Relaxed point defects in Y2Ti3O8Cl2 (Pbcn)

Each is one defect in a periodic cell, named by the atoms that it adds and removes. Nearby atoms may have rearranged, and its site needn't be the most stable one. Unless it was free, the lattice is the bulk crystal's, which may come from another functional.

Y in place of one O atom (Cl16O63Ti24Y17, charge +3, atomic moments summing to 1.8 μB), loosely relaxed in r2SCAN:
120
Lattice="0 0 -9.8684 0 -11.2032 0 -14.9211 0 0" pbc="T T T"
Cl -13.662 -1.047 -9.831
Y -12.33 -9.682 -9.732
Cl -8.584 -6.722 -9.718
Y -9.901 -4.062 -9.747
O -6.347 -0.51 -9.552
O -6.275 -9.05 -9.489
O -1.148 -6.041 -9.47
O -1.198 -3.398 -9.536
Ti -12.402 -6.545 -9.23
Ti -9.868 -0.883 -9.243
O -3.961 -10.815 -8.992
O -3.532 -5.171 -8.919
O -3.355 -7.89 -8.69
Ti -14.89 -4.456 -8.687
O -4.118 -2.305 -8.652
Ti -7.459 -10.134 -8.623
O -11.49 -7.934 -8.568
O -10.785 -2.301 -8.643
O -10.957 -10.811 -8.263
O -11.31 -5.194 -8.32
Ti -2.458 -6.505 -8.025
Ti -5.033 -0.913 -8.03
O -13.681 -6.057 -7.782
O -13.658 -3.411 -7.756
O -8.661 -9.061 -7.723
O -8.578 -0.525 -7.71
Y -2.551 -9.68 -7.576
Y -4.973 -4.08 -7.483
Cl -1.243 -1.06 -7.467
Cl -6.208 -6.717 -7.444
Cl -13.656 -10.07 -7.296
Cl -8.653 -4.504 -7.298
Y -12.38 -1.504 -7.32
Y -9.878 -7.14 -7.245
O -6.325 -10.696 -7.081
O -1.218 -7.752 -7.082
O -1.118 -5.036 -7.077
O -6.226 -2.152 -7.056
Ti -12.409 -4.62 -6.9
Ti -9.8 -10.311 -6.759
O -3.498 -6.004 -6.465
O -3.93 -0.379 -6.523
Ti -0.039 -6.518 -6.401
O -4.12 -8.894 -6.196
O -11.52 -3.271 -6.156
O -3.318 -3.321 -6.168
Ti -7.428 -1.099 -6.171
O -10.677 -8.923 -6.009
O -11.315 -5.923 -5.864
O -10.926 -0.43 -5.833
Ti -5.036 -10.299 -5.58
Ti -2.429 -4.72 -5.526
O -13.737 -5.107 -5.277
O -8.637 -2.176 -5.274
O -8.567 -10.719 -5.235
Cl -1.227 -10.079 -4.992
O -13.123 -7.924 -4.955
Y -4.947 -7.123 -5.032
Cl -6.219 -4.501 -4.994
Y -2.554 -1.545 -5.045
Y -12.273 -10.001 -4.934
Y -9.866 -4.112 -4.852
Cl -8.701 -6.745 -4.788
Cl -13.644 -1.195 -4.827
O -6.223 -9.062 -4.582
O -1.214 -3.484 -4.556
O -6.317 -0.519 -4.62
Ti -12.504 -6.253 -4.469
O -1.099 -6.177 -4.529
Ti -9.81 -0.973 -4.294
O -3.93 -10.852 -4.066
O -3.539 -5.209 -4
Y -0.059 -8.042 -3.819
Ti -7.434 -10.115 -3.708
O -3.301 -7.903 -3.709
O -10.728 -2.38 -3.67
O -4.158 -2.324 -3.722
Ti -0.07 -4.524 -3.616
O -10.968 -10.883 -3.357
O -11.247 -5.544 -3.294
Ti -5.063 -0.917 -3.104
Ti -2.552 -6.45 -2.949
O -13.808 -6.273 -2.852
O -8.656 -9.054 -2.807
O -13.637 -3.573 -2.826
O -8.597 -0.518 -2.773
Cl -1.262 -1.084 -2.579
Cl -13.655 -9.973 -2.487
Y -2.709 -9.744 -2.496
Cl -6.253 -6.725 -2.531
Y -4.998 -4.073 -2.544
Cl -8.655 -4.442 -2.364
Y -12.337 -1.615 -2.336
O -6.346 -10.689 -2.155
Y -9.69 -7.05 -2.2
O -1.279 -7.752 -2.072
O -1.154 -5.076 -2.098
O -6.25 -2.14 -2.116
Ti -9.863 -10.286 -1.862
Ti -12.456 -4.805 -1.823
O -3.967 -0.34 -1.58
O -3.6 -5.934 -1.493
O -10.83 -8.829 -1.378
O -4.241 -8.861 -1.242
O -11.553 -3.375 -1.24
O -3.34 -3.257 -1.243
Ti -7.462 -1.085 -1.233
Ti -14.872 -6.613 -1.061
O -10.989 -0.332 -0.882
O -11.304 -6.028 -0.846
Ti -5.113 -10.295 -0.606
Ti -2.451 -4.63 -0.547
O -8.612 -10.66 -0.314
O -13.641 -7.757 -0.275
O -13.724 -5.074 -0.316
O -8.682 -2.124 -0.343
Cl -1.262 -10.083 -0.12
Y -5.046 -7.099 -0.066
Cl -6.225 -4.457 -0.052
Y -2.518 -1.467 -0.116

Y in place of one O atom (Cl16O63Ti24Y17, charge +5), loosely relaxed in r2SCAN:
120
Lattice="0 0 -9.8684 0 -11.2032 0 -14.9211 0 0" pbc="T T T"
Cl -13.669 -1.047 -9.845
Y -12.325 -9.708 -9.729
Cl -8.579 -6.726 -9.712
Y -9.851 -4.045 -9.723
O -1.176 -3.389 -9.559
O -6.357 -0.511 -9.554
O -6.278 -9.059 -9.489
O -1.093 -6.047 -9.483
Ti -12.371 -6.545 -9.244
Ti -9.872 -0.877 -9.241
O -3.964 -10.826 -8.999
O -3.482 -5.15 -8.883
O -3.326 -7.894 -8.677
Ti -14.851 -4.401 -8.731
O -4.134 -2.314 -8.657
Ti -7.474 -10.138 -8.622
O -11.492 -7.93 -8.579
O -10.782 -2.299 -8.636
O -10.966 -10.808 -8.259
O -11.312 -5.199 -8.327
Ti -2.47 -6.508 -8.013
Ti -5.051 -0.92 -8.037
O -13.697 -6.072 -7.761
O -13.63 -3.415 -7.787
O -8.667 -9.058 -7.715
O -8.59 -0.515 -7.706
Y -2.563 -9.733 -7.58
Y -5.017 -4.067 -7.489
Cl -1.253 -1.093 -7.478
Cl -6.175 -6.727 -7.426
Cl -13.67 -10.08 -7.311
Cl -8.64 -4.518 -7.283
Y -12.373 -1.468 -7.328
Y -9.853 -7.148 -7.241
O -6.33 -10.698 -7.084
O -1.075 -5.003 -7.089
O -6.239 -2.155 -7.056
O -1.131 -7.689 -7.036
Ti -12.364 -4.595 -6.89
Ti -9.808 -10.3 -6.747
O -3.933 -0.385 -6.534
Ti -0.042 -6.388 -6.441
O -3.437 -6.044 -6.436
O -4.101 -8.913 -6.189
O -11.493 -3.26 -6.156
O -3.341 -3.333 -6.165
Ti -7.442 -1.096 -6.171
O -10.701 -8.906 -6.003
O -11.328 -5.943 -5.867
O -10.944 -0.41 -5.829
Ti -5.047 -10.313 -5.59
Ti -2.461 -4.695 -5.49
O -13.707 -5.065 -5.277
O -8.646 -2.168 -5.269
O -8.576 -10.71 -5.235
Cl -1.239 -10.148 -5.029
Y -12.296 -9.977 -4.952
O -13.297 -7.857 -5.046
Y -4.92 -7.168 -5.02
Cl -6.198 -4.535 -4.996
Y -2.571 -1.537 -5.042
Cl -8.715 -6.737 -4.777
Y -9.831 -4.095 -4.827
Cl -13.642 -1.194 -4.824
O -6.209 -9.066 -4.579
O -1.005 -6.19 -4.611
O -1.212 -3.51 -4.55
O -6.328 -0.519 -4.624
Ti -12.523 -6.258 -4.499
Ti -9.824 -0.958 -4.291
O -3.936 -10.873 -4.072
O -3.505 -5.212 -3.965
Y -0.142 -8.111 -3.85
Ti -7.44 -10.11 -3.708
O -3.18 -7.915 -3.701
O -10.727 -2.373 -3.658
O -4.175 -2.341 -3.723
Ti -0.055 -4.531 -3.594
O -10.99 -10.871 -3.36
O -11.295 -5.512 -3.312
Ti -5.085 -0.931 -3.116
Ti -2.563 -6.429 -2.894
O -8.656 -9.049 -2.802
O -13.836 -6.285 -2.816
O -13.616 -3.585 -2.821
O -8.609 -0.507 -2.775
Cl -1.269 -1.096 -2.58
Cl -13.663 -9.937 -2.504
Y -2.737 -9.811 -2.493
Cl -6.219 -6.731 -2.539
Y -5.055 -4.06 -2.54
Cl -8.65 -4.457 -2.35
Y -12.332 -1.589 -2.34
O -6.354 -10.692 -2.158
Y -9.676 -7.064 -2.203
O -1.172 -5.076 -2.111
O -6.269 -2.145 -2.119
O -1.192 -7.713 -2.019
Ti -9.874 -10.28 -1.866
Ti -12.408 -4.776 -1.828
O -3.984 -0.355 -1.584
O -10.842 -8.823 -1.38
O -3.578 -5.979 -1.443
O -4.238 -8.877 -1.243
O -11.531 -3.373 -1.221
O -3.359 -3.273 -1.239
Ti -7.477 -1.077 -1.237
Ti -14.892 -6.634 -1.039
O -11.312 -6.038 -0.862
O -10.999 -0.321 -0.879
Ti -5.131 -10.307 -0.611
Ti -2.46 -4.61 -0.54
O -13.74 -5.079 -0.351
O -8.62 -10.658 -0.314
O -13.676 -7.741 -0.271
O -8.684 -2.121 -0.338
Cl -1.268 -10.082 -0.127
Y -5.08 -7.143 -0.059
Y -2.54 -1.449 -0.114
Cl -6.216 -4.486 -0.049

Y in place of one O atom (Cl16O63Ti24Y17, charge +2, atomic moments summing to 0.9 μB), loosely relaxed in r2SCAN:
120
Lattice="0 0 -9.8684 0 -11.2032 0 -14.9211 0 0" pbc="T T T"
Y -12.208 -9.683 -9.769
Cl -8.687 -6.684 -9.76
Y -9.943 -4.068 -9.763
Cl -13.632 -1.101 -9.738
O -6.346 -0.528 -9.555
O -6.207 -9.069 -9.502
O -1.095 -6.115 -9.484
O -1.267 -3.47 -9.538
Ti -12.373 -6.464 -9.373
Ti -9.861 -0.901 -9.218
Y -0.478 -8.192 -9.102
O -3.971 -10.867 -8.983
O -3.543 -5.243 -8.932
O -3.019 -7.953 -8.722
O -4.206 -2.35 -8.654
Ti -7.47 -10.093 -8.631
O -11.536 -7.865 -8.607
Ti -14.896 -4.485 -8.628
O -10.762 -2.306 -8.588
O -11.438 -5.198 -8.296
O -11 -10.838 -8.239
Ti -5.113 -0.936 -8.038
Ti -2.483 -6.379 -7.892
O -8.681 -9.046 -7.739
O -13.689 -3.484 -7.722
O -8.605 -0.502 -7.706
Cl -13.82 -9.874 -7.515
Cl -6.159 -6.737 -7.496
Y -5.033 -4.094 -7.483
Cl -1.298 -1.114 -7.518
Y -2.737 -9.828 -7.403
Y -9.94 -7.092 -7.285
Cl -8.698 -4.479 -7.319
Y -12.369 -1.502 -7.273
O -6.358 -10.696 -7.084
O -1.104 -7.732 -7.071
O -1.133 -5.109 -7.059
O -6.283 -2.159 -7.045
Ti -12.45 -4.658 -6.754
Ti -9.872 -10.271 -6.744
O -3.996 -0.381 -6.512
O -3.528 -6.017 -6.415
O -4.228 -8.89 -6.197
O -3.365 -3.317 -6.18
Ti -7.496 -1.087 -6.166
O -10.788 -8.866 -6.127
O -11.575 -3.24 -6.117
Ti -0.008 -6.644 -5.996
O -11.349 -5.943 -5.836
O -10.991 -0.34 -5.796
Ti -5.133 -10.313 -5.539
Ti -2.436 -4.664 -5.469
O -13.645 -7.728 -5.257
O -13.786 -5.079 -5.323
O -8.698 -2.13 -5.268
O -8.599 -10.673 -5.238
Cl -1.286 -10.083 -5.066
Y -2.557 -1.517 -5.056
Y -5.006 -7.124 -4.991
Cl -6.221 -4.517 -5.01
Cl -8.667 -6.711 -4.852
Cl -13.68 -0.974 -4.891
Y -12.365 -9.642 -4.768
Y -9.921 -4.061 -4.816
O -6.256 -9.057 -4.559
O -1.133 -6.089 -4.551
O -1.199 -3.42 -4.643
O -6.354 -0.523 -4.622
Ti -12.424 -6.474 -4.319
Ti -9.892 -0.887 -4.292
O -3.979 -10.841 -4.061
O -3.515 -5.215 -3.975
Ti -7.474 -10.125 -3.686
O -3.317 -7.92 -3.743
Ti -14.879 -4.432 -3.723
O -10.794 -2.281 -3.659
O -4.167 -2.339 -3.733
O -11.539 -7.866 -3.639
O -11.35 -5.145 -3.396
O -10.971 -10.789 -3.328
Ti -5.071 -0.941 -3.099
Ti -2.424 -6.544 -3.039
O -13.704 -5.992 -2.888
O -8.643 -9.035 -2.81
O -13.672 -3.367 -2.848
O -8.595 -0.499 -2.77
Y -2.571 -9.732 -2.659
Y -5.009 -4.115 -2.565
Cl -1.288 -1.137 -2.59
Cl -6.189 -6.748 -2.499
Y -9.86 -7.074 -2.372
Cl -8.658 -4.458 -2.379
Cl -13.66 -10.059 -2.32
Y -12.394 -1.431 -2.345
O -1.134 -4.998 -2.195
O -6.336 -10.697 -2.149
O -6.262 -2.159 -2.119
O -1.226 -7.73 -2.001
Ti -12.439 -4.602 -1.896
Ti -9.827 -10.268 -1.834
O -3.964 -0.411 -1.591
O -3.478 -6.049 -1.521
Ti -14.886 -6.439 -1.39
O -4.109 -8.934 -1.255
O -3.376 -3.362 -1.261
O -10.687 -8.829 -1.208
O -11.569 -3.215 -1.205
Ti -7.469 -1.095 -1.232
O -11.304 -5.888 -0.956
O -10.96 -0.314 -0.86
Ti -5.068 -10.322 -0.645
Ti -2.398 -4.711 -0.614
O -8.579 -10.673 -0.3
O -13.621 -7.739 -0.314
O -13.745 -5.045 -0.331
O -8.689 -2.134 -0.34
Cl -1.313 -10.393 -0.187
Y -4.869 -7.165 -0.086
Cl -6.2 -4.525 -0.075
Y -2.618 -1.623 -0.128

Y in place of one O atom (Cl16O63Ti24Y17, charge +4, atomic moments summing to 0.9 μB), loosely relaxed in r2SCAN:
120
Lattice="0 0 -9.8684 0 -11.2032 0 -14.9211 0 0" pbc="T T T"
Cl -13.663 -1.039 -9.84
Y -12.327 -9.694 -9.732
Cl -8.584 -6.722 -9.716
Y -9.863 -4.046 -9.73
O -6.353 -0.508 -9.551
O -6.272 -9.052 -9.488
O -1.108 -6.084 -9.494
O -1.192 -3.415 -9.53
Ti -12.401 -6.535 -9.234
Ti -9.868 -0.873 -9.241
O -3.962 -10.824 -8.994
O -3.499 -5.176 -8.901
O -3.345 -7.9 -8.683
Ti -14.882 -4.439 -8.658
O -4.128 -2.313 -8.652
Ti -7.465 -10.13 -8.622
O -11.505 -7.926 -8.578
O -10.776 -2.294 -8.635
O -10.961 -10.804 -8.261
O -11.298 -5.194 -8.328
Ti -2.456 -6.526 -8.004
Ti -5.043 -0.918 -8.032
O -13.674 -6.029 -7.803
O -13.644 -3.401 -7.779
O -8.665 -9.054 -7.718
O -8.584 -0.515 -7.707
Y -2.549 -9.707 -7.576
Y -4.985 -4.078 -7.482
Cl -1.249 -1.083 -7.478
Cl -6.185 -6.724 -7.431
Cl -13.666 -10.076 -7.304
Cl -8.643 -4.512 -7.285
Y -12.372 -1.484 -7.321
Y -9.874 -7.14 -7.249
O -6.327 -10.696 -7.081
O -1.199 -7.757 -7.065
O -1.1 -5.034 -7.101
O -6.235 -2.155 -7.054
Ti -12.386 -4.614 -6.909
Ti -9.803 -10.3 -6.75
O -3.935 -0.389 -6.524
Ti -0.015 -6.521 -6.399
O -3.462 -6.037 -6.448
O -4.106 -8.909 -6.186
O -11.513 -3.266 -6.159
O -3.316 -3.337 -6.171
Ti -7.435 -1.097 -6.171
O -10.693 -8.908 -6.007
O -11.329 -5.934 -5.867
O -10.936 -0.412 -5.829
Ti -5.041 -10.309 -5.583
Ti -2.407 -4.717 -5.535
O -13.728 -5.093 -5.276
O -8.647 -2.166 -5.272
O -8.571 -10.708 -5.233
Cl -1.238 -10.155 -5.012
O -13.237 -7.876 -5.029
Y -4.918 -7.15 -5.022
Cl -6.21 -4.522 -4.998
Y -2.564 -1.554 -5.043
Y -12.29 -9.979 -4.946
Cl -8.722 -6.733 -4.779
Y -9.862 -4.095 -4.839
Cl -13.637 -1.188 -4.823
O -6.211 -9.063 -4.577
O -1.206 -3.493 -4.553
O -6.325 -0.519 -4.62
Ti -12.524 -6.251 -4.486
O -1.083 -6.16 -4.536
Ti -9.818 -0.957 -4.291
O -3.935 -10.864 -4.064
O -3.531 -5.209 -3.996
Y -0.14 -8.076 -3.879
Ti -7.436 -10.108 -3.705
O -3.195 -7.912 -3.705
O -10.728 -2.367 -3.657
O -4.17 -2.335 -3.722
Ti -0.063 -4.527 -3.597
O -10.98 -10.865 -3.359
O -11.293 -5.5 -3.308
Ti -5.076 -0.926 -3.107
Ti -2.548 -6.408 -2.95
O -8.654 -9.044 -2.802
O -13.832 -6.285 -2.827
O -13.613 -3.58 -2.831
O -8.604 -0.505 -2.773
Cl -1.265 -1.101 -2.573
Cl -13.664 -9.932 -2.508
Y -2.722 -9.793 -2.49
Cl -6.228 -6.728 -2.539
Y -5.024 -4.07 -2.544
Cl -8.657 -4.449 -2.357
Y -12.337 -1.592 -2.339
O -6.349 -10.69 -2.154
Y -9.692 -7.05 -2.201
O -1.16 -5.068 -2.098
O -6.262 -2.144 -2.115
O -1.192 -7.723 -2.032
Ti -9.867 -10.275 -1.865
Ti -12.428 -4.775 -1.809
O -3.976 -0.353 -1.579
O -3.577 -5.958 -1.477
O -10.838 -8.819 -1.379
O -4.234 -8.873 -1.247
O -11.545 -3.363 -1.212
O -3.35 -3.269 -1.237
Ti -7.467 -1.077 -1.234
Ti -14.905 -6.64 -1.042
O -11.311 -6.021 -0.859
O -10.993 -0.319 -0.881
Ti -5.119 -10.301 -0.604
Ti -2.458 -4.624 -0.54
O -13.753 -5.089 -0.363
O -8.615 -10.653 -0.312
O -13.675 -7.749 -0.279
O -8.681 -2.117 -0.34
Cl -1.266 -10.088 -0.127
Y -5.047 -7.118 -0.064
Y -2.526 -1.466 -0.108
Cl -6.216 -4.474 -0.049

Y in place of one Cl atom (Cl15O64Ti24Y17, charge +2), relaxed in r2SCAN:
120
Lattice="0 0 -9.8684 0 -11.2032 0 -14.9211 0 0" pbc="T T T"
Cl -8.713 -6.726 -9.758
Y -9.957 -4.145 -9.758
O -1.093 -6.094 -9.582
O -1.175 -3.399 -9.556
O -6.356 -0.553 -9.566
O -6.265 -9.072 -9.514
Ti -12.532 -6.481 -9.271
Ti -9.84 -0.933 -9.222
O -4.024 -10.871 -9.059
O -3.46 -5.213 -8.989
Cl -13.767 -0.182 -8.815
O -3.379 -7.85 -8.739
Ti -14.902 -4.468 -8.673
O -4.134 -2.333 -8.697
Ti -7.448 -10.129 -8.608
O -10.729 -2.364 -8.607
O -11.74 -7.955 -8.495
O -11.39 -5.261 -8.3
O -10.963 -10.856 -8.201
Ti -5.084 -0.966 -8.063
Ti -2.308 -6.543 -8.032
O -13.619 -3.434 -7.803
Y -2.847 -9.655 -7.673
O -8.688 -9.086 -7.742
O -13.777 -6.109 -7.745
O -8.59 -0.559 -7.695
Y -4.911 -4.142 -7.553
Cl -6.183 -6.692 -7.517
Cl -1.365 -0.917 -7.486
O -1.113 -7.953 -7.273
Y -9.999 -7.139 -7.295
Cl -8.731 -4.536 -7.299
Y -12.165 -1.623 -7.18
O -6.359 -10.719 -7.094
O -1.098 -5.042 -7.13
O -6.247 -2.195 -7.087
Y -14.534 -9.478 -6.868
Ti -12.511 -4.738 -6.791
Ti -9.833 -10.327 -6.744
O -4.008 -0.377 -6.555
O -3.429 -6.038 -6.526
O -4.254 -8.872 -6.226
Ti -14.903 -6.595 -6.17
O -3.303 -3.306 -6.244
Ti -7.441 -1.145 -6.182
O -10.735 -8.921 -6.088
O -11.574 -3.377 -6.064
O -11.459 -6.081 -5.861
O -10.906 -0.421 -5.726
Ti -5.085 -10.316 -5.56
Ti -2.385 -4.7 -5.591
O -13.597 -8.068 -5.475
O -13.787 -5.054 -5.266
O -8.637 -2.213 -5.267
Cl -13.811 -0.531 -5.281
O -8.562 -10.745 -5.23
Cl -1.454 -9.919 -5.094
Y -4.951 -7.087 -5.063
Cl -6.185 -4.506 -5.058
Y -2.59 -1.54 -5.078
Cl -8.715 -6.75 -4.867
Y -9.942 -4.191 -4.807
O -6.25 -9.064 -4.576
O -1.121 -6.144 -4.641
O -1.207 -3.447 -4.612
O -6.32 -0.543 -4.637
Y -12.09 -9.658 -4.535
Ti -12.624 -6.602 -4.423
Ti -9.77 -1.003 -4.274
O -3.949 -10.846 -4.085
O -3.494 -5.215 -4.081
O -4.153 -2.337 -3.764
Ti -7.431 -10.146 -3.729
O -3.34 -7.895 -3.744
Ti -14.905 -4.48 -3.701
O -10.75 -2.38 -3.665
O -11.623 -7.876 -3.498
O -11.41 -5.259 -3.402
O -10.891 -10.953 -3.238
Ti -2.407 -6.496 -3.115
Ti -5.049 -0.937 -3.11
O -8.664 -9.103 -2.859
O -13.657 -3.413 -2.869
O -13.806 -6.115 -2.822
O -8.545 -0.576 -2.754
Cl -1.263 -1.041 -2.662
Y -2.61 -9.662 -2.566
Cl -6.219 -6.705 -2.588
Y -4.923 -4.129 -2.607
Y -9.927 -7.08 -2.38
Cl -8.703 -4.5 -2.371
Cl -13.621 -10.323 -2.252
Y -12.246 -1.586 -2.323
O -6.34 -10.729 -2.168
O -1.116 -5.083 -2.177
O -1.22 -7.753 -2.143
O -6.216 -2.19 -2.132
Ti -12.463 -4.755 -1.927
Ti -9.728 -10.337 -1.812
O -3.512 -5.96 -1.603
O -3.958 -0.363 -1.624
O -4.219 -8.881 -1.3
Ti -14.918 -6.697 -1.266
O -3.302 -3.29 -1.301
O -10.577 -8.876 -1.194
O -11.623 -3.322 -1.168
Ti -7.428 -1.173 -1.22
O -11.392 -6.007 -0.9
O -11 -0.367 -0.803
Ti -5.125 -10.289 -0.68
Ti -2.408 -4.696 -0.627
O -13.682 -7.774 -0.387
O -8.578 -10.741 -0.292
O -13.765 -5.111 -0.342
O -8.687 -2.183 -0.346
Y -2.577 -1.51 -0.188
Cl -1.358 -10.061 -0.138
Y -4.967 -7.065 -0.141
Cl -6.195 -4.488 -0.11
Y -12.166 -9.589 -0.015

Y in place of one Cl atom (Cl15O64Ti24Y17, charge +4), loosely relaxed in r2SCAN:
120
Lattice="0 0 -9.8684 0 -11.2032 0 -14.9211 0 0" pbc="T T T"
Cl -8.702 -6.732 -9.748
Y -9.919 -4.133 -9.741
O -1.108 -6.104 -9.596
O -6.367 -0.55 -9.564
O -6.263 -9.075 -9.513
O -1.184 -3.419 -9.522
Ti -12.515 -6.522 -9.249
Ti -9.843 -0.932 -9.21
O -4.026 -10.894 -9.073
O -3.464 -5.184 -8.993
Cl -13.747 -0.315 -8.928
O -3.39 -7.846 -8.724
O -4.147 -2.34 -8.696
Ti -7.455 -10.125 -8.604
Ti -14.894 -4.482 -8.646
O -10.716 -2.37 -8.586
O -11.713 -7.97 -8.499
O -11.373 -5.274 -8.286
O -10.986 -10.863 -8.19
Ti -2.423 -6.478 -8.098
Ti -5.106 -0.978 -8.069
O -13.646 -3.459 -7.751
Y -2.942 -9.689 -7.657
O -8.696 -9.085 -7.727
O -13.771 -6.104 -7.746
O -8.605 -0.552 -7.688
Cl -6.202 -6.69 -7.522
Y -4.953 -4.127 -7.536
Cl -1.368 -0.899 -7.502
Y -9.958 -7.148 -7.272
Cl -8.706 -4.531 -7.3
O -1.068 -7.882 -7.239
Y -12.163 -1.638 -7.171
O -6.375 -10.724 -7.09
O -1.095 -5.157 -7.106
O -6.261 -2.196 -7.08
Y -14.631 -9.56 -7.048
Ti -12.472 -4.772 -6.806
Ti -9.846 -10.324 -6.739
O -4.026 -0.371 -6.559
O -3.465 -6.025 -6.537
O -4.304 -8.867 -6.225
Ti -0.009 -6.625 -6.164
O -3.291 -3.31 -6.249
Ti -7.453 -1.133 -6.181
O -10.758 -8.917 -6.084
O -11.59 -3.395 -6.038
O -11.399 -6.059 -5.821
O -13.774 -8.094 -5.677
O -10.935 -0.404 -5.708
Ti -2.41 -4.71 -5.578
Ti -5.114 -10.322 -5.544
Cl -13.837 -0.436 -5.37
O -13.772 -5.234 -5.262
O -8.656 -2.199 -5.263
O -8.578 -10.737 -5.224
Cl -1.498 -9.916 -5.17
Y -5 -7.096 -5.063
Y -2.6 -1.528 -5.081
Cl -6.195 -4.499 -5.043
Cl -8.696 -6.743 -4.843
Y -9.874 -4.141 -4.82
O -1.113 -6.181 -4.661
Y -12.106 -9.681 -4.553
O -6.266 -9.064 -4.562
O -1.17 -3.478 -4.635
O -6.334 -0.542 -4.63
Ti -9.785 -0.985 -4.263
Ti -12.419 -6.402 -4.247
O -3.956 -10.847 -4.087
O -3.488 -5.216 -4.074
O -4.153 -2.338 -3.766
Ti -7.446 -10.147 -3.72
O -3.364 -7.904 -3.739
Ti -14.914 -4.502 -3.68
O -11.619 -7.853 -3.558
O -10.753 -2.367 -3.644
O -11.379 -5.197 -3.355
O -10.908 -10.924 -3.238
Ti -2.441 -6.519 -3.103
Ti -5.053 -0.941 -3.11
O -13.654 -3.426 -2.871
O -8.661 -9.091 -2.832
O -13.775 -6.107 -2.785
Cl -1.253 -1.018 -2.657
O -8.561 -0.564 -2.746
Y -2.611 -9.677 -2.567
Cl -6.235 -6.706 -2.581
Y -4.942 -4.121 -2.601
Cl -8.704 -4.5 -2.355
Cl -13.63 -10.287 -2.282
Y -9.854 -7.1 -2.337
Y -12.251 -1.558 -2.309
O -6.346 -10.733 -2.166
O -1.216 -7.758 -2.155
O -1.109 -5.08 -2.187
O -6.22 -2.189 -2.129
Ti -9.731 -10.333 -1.8
Ti -12.529 -4.7 -1.781
O -3.505 -5.966 -1.591
O -3.95 -0.358 -1.63
O -4.212 -8.887 -1.29
Ti -0.011 -6.723 -1.252
O -3.288 -3.281 -1.314
O -10.609 -8.867 -1.213
Ti -7.433 -1.172 -1.219
O -11.647 -3.287 -1.109
O -11.406 -5.996 -0.896
O -10.998 -0.362 -0.802
Ti -5.134 -10.296 -0.69
Ti -2.378 -4.671 -0.663
O -13.691 -7.776 -0.356
O -8.589 -10.729 -0.281
O -13.774 -5.088 -0.316
O -8.693 -2.177 -0.34
Y -5.024 -7.087 -0.159
Y -2.588 -1.5 -0.179
Cl -6.192 -4.493 -0.11
Cl -1.317 -9.965 -0.033
Y -12.164 -9.623 -0.016
